Relaxed surfaces of HgTiO3 (R-3c)

Miller indices refer to the conventional cell with roughly a = 5.4 Å, c = 13.7 Å. A slab's termination, or an adsorbate's site, needn't be the most stable one. Unless it was free, the lattice is the bulk crystal's, which may come from another functional.

A (11-26) slab (10 Hg, 30 O and 10 Ti atoms), relaxed in r2SCAN with the first 18 atoms held:
50
Lattice="7.7032 0 0 -3.7645 8.5337 0 0 0 23.3853" pbc="T T F"
O 2.1 1.351 10.1
O -0.096 6.329 10.1
O 0.532 3.633 10.534
Hg -1.665 7.761 10.824
Hg 2.187 7.761 10.824
O 3.755 3.356 11.114
O 4.383 0.659 11.548
O 2.187 5.638 11.548
Ti 0.261 5.212 11.693
Ti 4.113 5.212 11.693
O -0.096 1.232 11.838
O -1.665 4.787 11.838
O 4.47 7.069 12.271
Hg 2.187 2.664 12.561
Hg 6.039 2.664 12.561
O -0.009 6.792 12.851
O 2.187 0.54 13.285
O 0.619 4.095 13.285
O -2.876 6.938 7.253
O -0.651 4.988 7.472
Hg 1.919 0.641 7.558
O -0.142 8.043 7.697
Hg 5.442 3.898 7.931
O 0.555 2.129 8.032
O 1.992 6.025 8.047
Hg 1.753 3.891 8.197
O 3.805 2.756 8.337
Ti 0.142 6.393 8.251
Ti 3.732 6.779 8.529
O 3.681 8.418 9.39
O 5.914 2.082 9.828
O 4.438 5.714 9.848
Ti 0.037 1.929 9.975
Ti 3.969 1.934 10.075
Ti -3.446 8.49 13.31
Ti 0.485 8.496 13.411
O 3.788 4.711 13.537
O 2.312 8.343 13.558
O 4.545 2.007 13.995
Ti 4.494 3.646 14.857
O -3.282 7.669 15.048
Ti 0.381 4.032 15.134
Hg -1.23 6.534 15.188
O -1.469 4.4 15.338
O -0.032 8.296 15.353
Hg 2.784 6.527 15.454
O 0.664 2.382 15.688
Hg 2.368 1.25 15.827
O 1.174 5.437 15.914
O 3.398 3.486 16.132

A (11-26) slab with OH added as an adsorbate (1 H, 10 Hg, 31 O and 10 Ti atoms, net moment 1 μB), relaxed in r2SCAN with the first 26 atoms held:
52
Lattice="7.7032 0 0 -3.7645 8.5337 0 0 0 23.3853" pbc="T T F"
O -2.876 6.938 6.003
O -0.651 4.988 6.222
Hg 1.919 0.641 6.308
O -0.142 8.043 6.447
Hg 5.442 3.898 6.681
O 0.555 2.129 6.782
O 1.992 6.025 6.797
Hg 1.753 3.891 6.947
Ti 0.142 6.393 7.001
O 3.805 2.756 7.087
Ti 3.732 6.779 7.279
O 3.681 8.418 8.14
O 5.914 2.082 8.578
O 4.438 5.714 8.598
Ti 0.037 1.929 8.725
Ti 3.969 1.934 8.825
O 2.1 1.351 8.85
O -0.096 6.329 8.85
O 0.532 3.633 9.284
Hg -1.665 7.761 9.574
Hg 2.187 7.761 9.574
O 3.755 3.356 9.864
O 4.383 0.659 10.298
O 2.187 5.638 10.298
Ti 0.261 5.212 10.443
Ti 4.113 5.212 10.443
O -0.126 1.208 10.543
O -1.645 4.793 10.677
O 4.394 7.082 10.938
Hg 6.051 2.633 11.206
Hg 2.097 2.496 11.253
O 0.046 6.742 11.602
O 2.13 0.37 11.867
O 0.706 4.022 11.987
Ti 0.428 8.5 12.168
Ti 0.16 0.148 12.294
O 3.841 4.691 12.299
O 2.24 8.285 12.32
O 4.375 1.931 12.705
O 0.163 1.728 13.224
Ti 4.509 3.564 13.574
Hg -1.36 6.297 13.617
Ti 0.375 3.627 13.79
O 4.398 7.444 13.77
O -1.4 4.107 13.972
O -0.166 8.141 14.03
Hg 2.724 6.278 14.075
O 1.077 5.176 14.408
Hg 2.405 1.06 14.742
O 3.604 3.662 15.002
O 1.298 2.67 15.355
H 2.057 3.278 15.563
